Relaxed crystal structures

CsRuAs (P4/nmm), relaxed in r2SCAN+rVV10:
{"group": "P4/nmm", "origin": 2, "cell": {"a": 4.117, "c": 12.277}, "sites": [["Cs", "2c", 0.25, 0.25, 0.2704], ["Ru", "2a", 0.75, 0.25, 0], ["As", "2c", 0.25, 0.25, 0.8957]]}

CsCo2As2 (I4/mmm), relaxed in r2SCAN+rVV10:
{"group": "I4/mmm", "cell": {"a": 3.755, "c": 14.894}, "sites": [["Cs", "2a", 0, 0, 0], ["Co", "4d", 0, 0.5, 0.25], ["As", "4e", 0, 0, 0.3373]]}

Cs3ZrAs2 (Ibam), relaxed in r2SCAN+rVV10:
{"group": "Ibam", "cell": {"a": 8.445, "b": 16.048, "c": 7.023}, "sites": [["Cs", "8j", 0.2642, 0.3168, 0], ["Cs", "4b", 0.5, 0, 0.25], ["Zr", "4a", 0, 0, 0.25], ["As", "8j", 0.1717, 0.0898, 0]]}

CsFe2As2 (I4/mmm), no spin, relaxed in r2SCAN+rVV10:
{"group": "I4/mmm", "cell": {"a": 3.751, "c": 15.139}, "sites": [["Cs", "2a", 0, 0, 0], ["Fe", "4d", 0, 0.5, 0.25], ["As", "4e", 0, 0, 0.338]]}

Cs2PdAs2 (Cmcm), relaxed in r2SCAN+rVV10:
{"group": "Cmcm", "cell": {"a": 10.956, "b": 8.487, "c": 6.786}, "sites": [["Cs", "8g", 0.3019, 0.0684, 0.25], ["Pd", "4c", 0, 0.9534, 0.25], ["As", "8f", 0, 0.211, 0.0677]]}

Cs2PdAs2 (Cmcm), no spin, relaxed in r2SCAN+rVV10:
{"group": "Cmcm", "cell": {"a": 6.995, "b": 14.977, "c": 6.327}, "sites": [["Cs", "4c", 0, 0.792, 0.25], ["Cs", "4c", 0, 0.4109, 0.25], ["Pd", "4a", 0, 0, 0], ["As", "8g", 0.1715, 0.1021, 0.25]]}

CsBe2As2 (I4/mmm), relaxed in r2SCAN+rVV10:
{"group": "I4/mmm", "cell": {"a": 3.656, "c": 15.885}, "sites": [["Cs", "2a", 0, 0, 0], ["Be", "4d", 0, 0.5, 0.25], ["As", "4e", 0, 0, 0.3394]]}

Cs3MnAs2 (Ibam), relaxed in r2SCAN+rVV10:
{"group": "Ibam", "cell": {"a": 8.549, "b": 15.097, "c": 6.962}, "sites": [["Cs", "8j", 0.2831, 0.3215, 0], ["Cs", "4b", 0.5, 0, 0.25], ["Mn", "4a", 0, 0, 0.25], ["As", "8j", 0.1638, 0.081, 0]]}

CsV2As2 (I4/mmm), no spin, relaxed in r2SCAN+rVV10:
{"group": "I4/mmm", "cell": {"a": 3.937, "c": 15.464}, "sites": [["Cs", "2a", 0, 0, 0], ["V", "4d", 0, 0.5, 0.25], ["As", "4e", 0, 0, 0.3453]]}
